Relaxed structures from a DFT study of Al in place of Hf at the 180° domain wall on (010) in polar orthorhombic (Pca21) HfO2

They can include metastable forms and reference structures, such as a clean host or a free molecule. Learned potentials proposed many of the starting structures, and made any amorphous part.

The defect with the wall at one place (AlHf71O144, charge -1), relaxed in r2SCAN+rVV10:
216
Lattice="5.0433 5.2312 0 -5.0433 5.2312 0 -0.0006 0.0002 45.3435" pbc="T T T"
O -1.327 1.571 0.023
O -1.327 6.802 0.023
O 1.219 3.769 0.054
O 1.219 9.001 0.054
Hf 0.046 2.504 1.231
Hf -2.508 5.307 1.214
Hf 2.535 5.307 1.214
Hf 0.046 7.735 1.231
O -0.76 5.91 2.236
O 4.283 5.91 2.236
O 1.75 1.844 2.255
O 1.75 7.075 2.255
O -0.834 3.333 2.836
O -3.346 4.428 2.836
O 1.697 4.428 2.836
O -0.833 8.564 2.836
Hf -2.553 2.722 3.901
Hf 2.49 2.722 3.901
Hf -0.033 5.039 3.887
Hf -0.033 10.27 3.887
O -1.269 1.368 4.878
O -3.789 6.376 4.88
O 1.254 6.376 4.88
O -1.27 6.599 4.878
O -1.273 3.971 5.248
O 3.77 3.972 5.248
O 1.246 3.772 5.251
O 1.246 9.003 5.251
Hf -0.004 2.392 6.245
Hf -2.528 5.337 6.249
Hf 2.515 5.337 6.249
Hf -0.004 7.623 6.245
O -0.7 5.858 7.223
O 4.344 5.858 7.223
O -3.224 7.094 7.224
O 1.819 7.094 7.224
O -0.71 3.246 7.931
O -3.227 4.465 7.932
O 1.816 4.465 7.932
O -0.71 8.477 7.93
Hf -2.523 2.708 8.936
Hf 2.52 2.708 8.936
Hf -0.003 4.992 8.931
Hf -0.003 10.223 8.931
O -1.25 1.319 9.888
O -3.77 6.37 9.887
O 1.274 6.37 9.887
O -1.25 6.55 9.888
O 1.26 3.758 10.287
O -1.259 3.929 10.287
O 3.784 3.929 10.287
O 1.26 8.989 10.286
Hf 0.011 2.359 11.272
Hf -2.513 5.315 11.277
Hf 2.531 5.316 11.277
Hf 0.011 7.591 11.272
O -0.674 5.825 12.237
O 4.369 5.826 12.238
O -3.199 7.071 12.238
O 1.843 7.071 12.238
O -0.684 3.215 12.955
O -3.201 4.441 12.956
O 1.841 4.441 12.955
O -0.684 8.446 12.955
Hf -2.504 2.681 13.966
Hf 2.54 2.682 13.965
Hf 0.016 4.963 13.959
Hf 0.017 10.195 13.962
O -1.228 1.292 14.909
O -3.748 6.343 14.907
O 1.295 6.342 14.905
O -1.228 6.523 14.905
O 1.274 3.731 15.305
O -1.244 3.9 15.306
O 1.274 8.96 15.304
O -1.246 9.134 15.306
Hf 0.028 2.336 16.303
Hf -2.49 5.289 16.307
Hf 2.543 5.286 16.305
Hf 0.027 7.559 16.304
O -0.657 5.795 17.26
O 4.369 5.809 17.268
O -3.19 7.04 17.261
O 1.853 7.04 17.265
O -0.67 3.19 17.98
O -3.193 4.401 17.963
O 1.853 4.41 17.972
O -0.685 8.426 17.963
Hf -2.475 2.642 18.993
Hf 2.545 2.65 18.997
Hf 0.042 4.943 19.008
Hf 0.034 10.162 18.97
O -3.736 6.296 19.913
O -1.198 6.516 19.928
O -1.196 1.276 19.985
O 1.336 6.3 19.956
O 1.278 3.684 20.315
O -1.238 3.894 20.331
O 1.28 8.906 20.287
O -1.228 9.125 20.322
Hf -2.523 5.252 21.311
Hf 0.024 7.578 21.345
Hf 0.039 2.301 21.387
Hf 2.611 5.269 21.356
O -3.191 7.022 22.248
O -0.782 5.849 22.331
O 4.349 5.796 22.447
O 1.774 6.951 22.359
O 1.764 4.349 22.912
O -3.328 4.363 22.887
O -0.73 3.198 22.991
O -0.695 8.406 23
Al 0.152 10.069 23.838
Hf 0.114 5.035 23.907
Hf 2.514 2.639 23.973
Hf -2.51 2.671 23.999
O -3.92 6.243 24.839
O -1.339 4.281 25.132
O 3.792 4.33 25.062
O 1.147 6.369 25.058
O 1.24 3.665 25.236
O 1.217 8.928 25.187
O -1.461 6.832 25.385
O -1.491 1.666 25.48
Hf -2.749 5.291 26.274
Hf 2.448 5.262 26.316
Hf -0.203 8.115 26.388
Hf -0.24 2.911 26.459
O 3.161 3.541 27.425
O -4.457 4.694 27.378
O 0.629 4.702 27.388
O -1.903 3.576 27.482
O 0.676 2.016 28.006
O -1.896 6.138 28.016
O 0.651 7.279 28.026
O 3.161 6.128 28.057
Hf -0.123 0.291 29.034
Hf 2.419 2.599 29.033
Hf -0.142 5.53 29.001
Hf 2.401 7.828 29.052
O 1.143 3.956 30.043
O -1.371 4.17 30.076
O 3.672 4.162 30.06
O 1.141 9.195 30.051
O 1.122 1.348 30.421
O -1.398 1.545 30.446
O 1.113 6.573 30.425
O -1.405 6.783 30.434
Hf -0.117 2.915 31.386
Hf -2.645 5.206 31.384
Hf 2.393 5.202 31.378
Hf -0.121 8.139 31.39
O -1.939 3.443 32.407
O 3.104 3.441 32.402
O -4.456 4.659 32.402
O 0.592 4.658 32.405
O 0.58 2.047 33.111
O -1.938 6.042 33.111
O 3.099 6.038 33.111
O 0.577 7.28 33.113
Hf -0.116 0.286 34.072
Hf 2.41 2.564 34.069
Hf -0.113 5.517 34.076
Hf 2.41 7.794 34.069
O 1.158 3.947 35.07
O -1.36 4.121 35.072
O 3.682 4.12 35.07
O 1.158 9.178 35.069
O 1.143 1.325 35.465
O -1.38 1.508 35.467
O 1.143 6.556 35.468
O -1.381 6.74 35.467
Hf -0.101 2.884 36.417
Hf -2.625 5.17 36.411
Hf 2.419 5.17 36.412
Hf -0.101 8.116 36.416
O -1.918 3.414 37.425
O 3.126 3.414 37.425
O -4.436 4.629 37.427
O 0.608 4.628 37.427
O 0.593 2.019 38.132
O -1.926 6.014 38.131
O 3.118 6.014 38.131
O 0.593 7.251 38.132
Hf -0.103 0.254 39.103
Hf 2.421 2.54 39.098
Hf -0.103 5.485 39.103
Hf 2.421 7.771 39.098
O 1.169 3.905 40.109
O -1.35 4.105 40.106
O 3.693 4.105 40.106
O 1.169 9.136 40.109
O 1.158 1.276 40.478
O -1.365 1.502 40.476
O 1.158 6.507 40.478
O -1.365 6.734 40.476
Hf -2.598 5.155 41.447
Hf 2.445 5.155 41.447
Hf -0.075 2.838 41.462
Hf -0.075 8.069 41.462
O -1.798 3.455 42.525
O 3.245 3.455 42.525
O -4.311 4.54 42.523
O 0.732 4.54 42.523
O 0.648 1.966 43.119
O -1.863 6.035 43.099
O 3.18 6.035 43.099
O 0.648 7.198 43.119
Hf 2.394 2.57 44.134
Hf -0.161 5.373 44.115
Hf 4.882 5.373 44.115
Hf 2.394 7.801 44.134
O -1.317 4.105 45.31
O 3.726 4.105 45.31
O -3.836 6.304 45.331
O 1.207 6.304 45.331

The defect with the wall at one place (AlHf71O144, charge -1), relaxed in r2SCAN+rVV10:
216
Lattice="5.0433 5.2312 0 -5.0433 5.2312 0 -0.0006 0.0002 45.3435" pbc="T T T"
O -1.317 1.55 0.001
O 1.235 3.756 0.014
O -1.287 4.083 0.01
O 3.756 4.083 0.01
O -3.838 6.289 -0.001
O 1.205 6.289 -0.001
O -1.317 6.782 0.001
O 1.235 8.987 0.014
Hf 0.036 2.518 1.209
Hf -2.487 5.318 1.208
Hf 2.556 5.318 1.208
Hf 0.036 7.749 1.209
O 1.764 1.884 2.241
O -0.758 5.949 2.24
O 4.286 5.949 2.24
O 1.763 7.116 2.241
O -0.811 3.365 2.835
O -3.333 4.468 2.835
O 1.711 4.468 2.835
O -0.811 8.596 2.835
Hf -2.541 2.758 3.883
Hf 2.502 2.758 3.883
Hf -0.02 5.076 3.882
Hf -0.02 10.307 3.882
O -1.259 1.412 4.877
O -3.781 6.421 4.877
O 1.262 6.421 4.877
O -1.259 6.643 4.877
O 1.263 3.816 5.247
O -1.259 4.017 5.247
O 3.785 4.017 5.247
O 1.263 9.047 5.247
Hf 0.006 2.444 6.237
Hf -2.515 5.388 6.238
Hf 2.528 5.388 6.238
Hf 0.006 7.676 6.238
O 1.832 1.917 7.223
O -0.69 5.915 7.222
O 4.354 5.915 7.222
O 1.832 7.148 7.222
O -0.691 3.305 7.93
O -3.213 4.527 7.93
O 1.83 4.527 7.93
O -0.691 8.536 7.93
Hf -2.508 2.774 8.925
Hf 2.535 2.774 8.925
Hf 0.013 5.057 8.925
Hf 0.013 10.289 8.925
O -1.236 1.389 9.888
O -3.758 6.441 9.888
O 1.286 6.441 9.888
O -1.236 6.62 9.888
O 1.279 3.829 10.286
O -1.242 4.001 10.286
O 3.801 4.001 10.286
O 1.279 9.061 10.286
Hf 0.025 2.437 11.267
Hf -2.497 5.393 11.267
Hf 2.547 5.393 11.267
Hf 0.025 7.668 11.267
O -0.661 5.909 12.238
O 4.382 5.909 12.239
O -3.183 7.152 12.239
O 1.86 7.152 12.239
O -0.663 3.301 12.956
O -3.183 4.529 12.957
O 1.859 4.529 12.956
O -0.663 8.532 12.956
Hf -2.487 2.773 13.957
Hf 2.558 2.774 13.957
Hf 0.035 5.055 13.955
Hf 0.036 10.286 13.958
O -1.211 1.388 14.91
O -3.734 6.441 14.911
O 1.311 6.44 14.907
O -1.212 6.619 14.907
O 1.296 3.828 15.306
O -1.224 3.998 15.308
O 3.818 4.002 15.308
O 1.297 9.059 15.308
Hf 0.045 2.439 16.298
Hf -2.471 5.392 16.3
Hf 2.562 5.392 16.297
Hf 0.046 7.664 16.302
O -0.657 0.687 17.271
O -0.637 5.902 17.26
O -3.172 7.146 17.265
O 1.878 7.151 17.266
O -0.648 3.299 17.984
O -3.169 4.519 17.972
O 1.87 4.522 17.97
O -0.656 8.537 17.969
Hf -2.454 2.765 18.989
Hf 2.562 2.774 18.989
Hf 0.061 5.052 19.002
Hf 0.058 10.286 18.973
O -3.72 6.425 19.933
O 1.351 6.425 19.944
O -1.186 6.628 19.918
O -1.174 1.403 19.988
O 1.301 3.809 20.319
O -1.215 4.016 20.343
O 3.833 4.019 20.313
O 1.308 9.042 20.303
Hf -2.491 5.388 21.322
Hf 0.051 7.685 21.302
Hf 0.059 2.43 21.388
Hf 2.628 5.403 21.359
O -0.732 5.984 22.325
O 1.821 7.13 22.314
O -3.161 7.178 22.264
O -0.67 0.71 22.462
O 1.751 4.541 22.92
O -0.643 8.598 22.939
O -0.717 3.338 23.005
O -3.255 4.556 22.951
Hf 2.618 2.868 23.911
Al 0.159 10.165 23.853
Hf -2.486 2.787 23.977
Hf 0.029 5.123 23.966
O 1.021 1.09 24.958
O 3.818 4.382 25.069
O 1.179 6.388 25.067
O -1.376 6.84 25.133
O 1.288 3.74 25.234
O 1.21 8.986 25.18
O -1.281 4.277 25.289
O -1.514 1.739 25.406
Hf 2.528 5.314 26.348
Hf -2.739 5.395 26.261
Hf -0.041 2.669 26.374
Hf -0.016 7.852 26.362
O 1.196 1.585 27.606
O -3.755 4.226 27.641
O -1.281 8.84 27.589
O 1.296 4.258 27.685
O -1.378 6.227 27.677
O 1.168 6.842 27.678
O -1.147 3.542 27.824
O 3.661 6.196 27.839
Hf 2.502 2.613 28.873
Hf -0.055 5.216 28.865
Hf 2.524 7.789 28.933
Hf 0.014 10.428 28.903
O 1.22 3.662 30.127
O 3.733 4.147 30.082
O 1.215 8.898 30.117
O -1.308 4.181 30.175
O -3.98 6.328 30.249
O 1.05 6.312 30.288
O -1.476 6.762 30.295
O 3.559 6.748 30.4
Hf -0.137 2.754 31.383
Hf -2.664 5.127 31.378
Hf 2.391 5.11 31.359
Hf -0.135 7.947 31.363
O 3.176 3.354 32.413
O 0.658 4.499 32.431
O 0.632 9.733 32.404
O -1.872 3.374 32.452
O 0.676 1.876 33.036
O -1.847 5.974 33.042
O 0.665 7.12 33.048
O 3.171 5.953 33.065
Hf -0.091 0.153 34.038
Hf -0.085 5.388 34.047
Hf -2.604 7.699 34.04
Hf 2.436 7.688 34.049
O 1.182 3.82 35.069
O -1.338 4.032 35.078
O 3.703 4.026 35.069
O 1.179 9.054 35.065
O 1.156 1.206 35.435
O 1.153 6.435 35.447
O -1.367 6.647 35.439
O 3.68 6.643 35.447
Hf -0.084 2.777 36.401
Hf -2.609 5.075 36.398
Hf 2.438 5.071 36.401
Hf -0.085 8.008 36.4
O -1.89 3.322 37.425
O 3.155 3.322 37.423
O 0.635 4.525 37.425
O 0.631 9.758 37.421
O 0.621 1.921 38.118
O -1.901 5.926 38.117
O 3.141 5.924 38.12
O 0.619 7.154 38.12
Hf -0.084 0.163 39.085
Hf -0.084 5.394 39.085
Hf -2.606 7.684 39.085
Hf 2.437 7.684 39.085
O 1.19 3.82 40.105
O -1.331 4.026 40.105
O 3.712 4.026 40.105
O 1.19 9.052 40.105
O -1.351 1.424 40.469
O -3.872 6.422 40.469
O 1.171 6.422 40.47
O -1.351 6.655 40.469
Hf -0.059 2.763 41.443
Hf -2.581 5.082 41.442
Hf 2.462 5.082 41.442
Hf -0.059 7.994 41.443
O -1.77 3.386 42.526
O -4.291 4.46 42.525
O 0.753 4.459 42.526
O -1.769 8.617 42.526
O 0.668 1.886 43.102
O -1.854 5.959 43.102
O 3.19 5.959 43.102
O 0.667 7.118 43.103
Hf 2.389 2.521 44.113
Hf -0.134 5.322 44.112
Hf 4.909 5.322 44.112
Hf 2.389 7.752 44.113
